Relaxed crystal structures

SnP2S6 (R3), relaxed in r2SCAN:
{"group": "R3", "cell": {"a": 6.068, "c": 20.301}, "sites": [["Sn", "3a", 0, 0, 0], ["P", "3a", "1/3", "2/3", 0.0544], ["P", "3a", "1/3", "2/3", 0.9449], ["S", "9b", 0.3205, 0.3389, 0.0816], ["S", "9b", 0.019, 0.3377, 0.918]]}

LiSiPS (Pca21), relaxed in r2SCAN:
{"group": "Pca2_1", "cell": {"a": 6.432, "b": 7.963, "c": 6.043}, "sites": [["Li", "4a", 0.1057, 0.6221, 0.985], ["Si", "4a", 0.0839, 0.1193, -0.0356], ["P", "4a", 0.083, 0.1131, 0.343], ["S", "4a", 0.0379, 0.648, 0.3728]]}

LiSnPS (Pca21), relaxed in r2SCAN:
{"group": "Pca2_1", "cell": {"a": 6.941, "b": 8.146, "c": 6.593}, "sites": [["Li", "4a", 0.1104, 0.6025, 0.01], ["Sn", "4a", 0.0797, 0.1249, -0.0188], ["P", "4a", 0.0723, 0.1417, 0.3673], ["S", "4a", 0.0684, 0.6284, 0.3718]]}

LiInSnP2S (Pca21), relaxed in r2SCAN:
{"group": "Pca2_1", "cell": {"a": 7.086, "b": 12.242, "c": 6.704}, "sites": [["Li", "4a", 0.1067, 0.4326, 0.025], ["In", "4a", 0.0753, 0.0908, -0.0037], ["Sn", "4a", 0.0888, 0.7426, 0.0019], ["P", "4a", 0.0805, 0.0866, 0.3789], ["P", "4a", 0.0764, 0.7337, 0.3792], ["S", "4a", 0.0747, 0.4142, 0.3866]]}

ZrP2S6 (P42/m), relaxed in r2SCAN:
{"group": "P4_2/m", "cell": {"a": 6.801, "c": 9.547}, "sites": [["Zr", "2e", 0, 0, 0.25], ["P", "4j", 0.9446, 0.3431, 0], ["S", "4j", 0.1807, 0.1594, 0], ["S", "8k", 0.793, 0.3066, 0.1791]]}

HfP2S6 (Fdd2), relaxed in r2SCAN:
{"group": "Fdd2", "cell": {"a": 11.471, "b": 8.01, "c": 21.735}, "sites": [["Hf", "8a", 0, 0, 0], ["P", "16b", 0.0614, 0.1085, 0.1626], ["S", "16b", 0.0237, 0.2247, 0.0816], ["S", "16b", 0.0291, 0.2605, 0.2347], ["S", "16b", 0.2248, 0.0148, 0.1714]]}

TiP2S6 (Fdd2), relaxed in r2SCAN:
{"group": "Fdd2", "cell": {"a": 11.284, "b": 7.941, "c": 21.169}, "sites": [["Ti", "8a", 0, 0, 0], ["P", "16b", 0.0626, 0.1087, 0.1634], ["S", "16b", 0.0223, 0.2194, 0.0793], ["S", "16b", 0.0343, 0.2661, 0.2365], ["S", "16b", 0.2291, 0.0187, 0.1738]]}
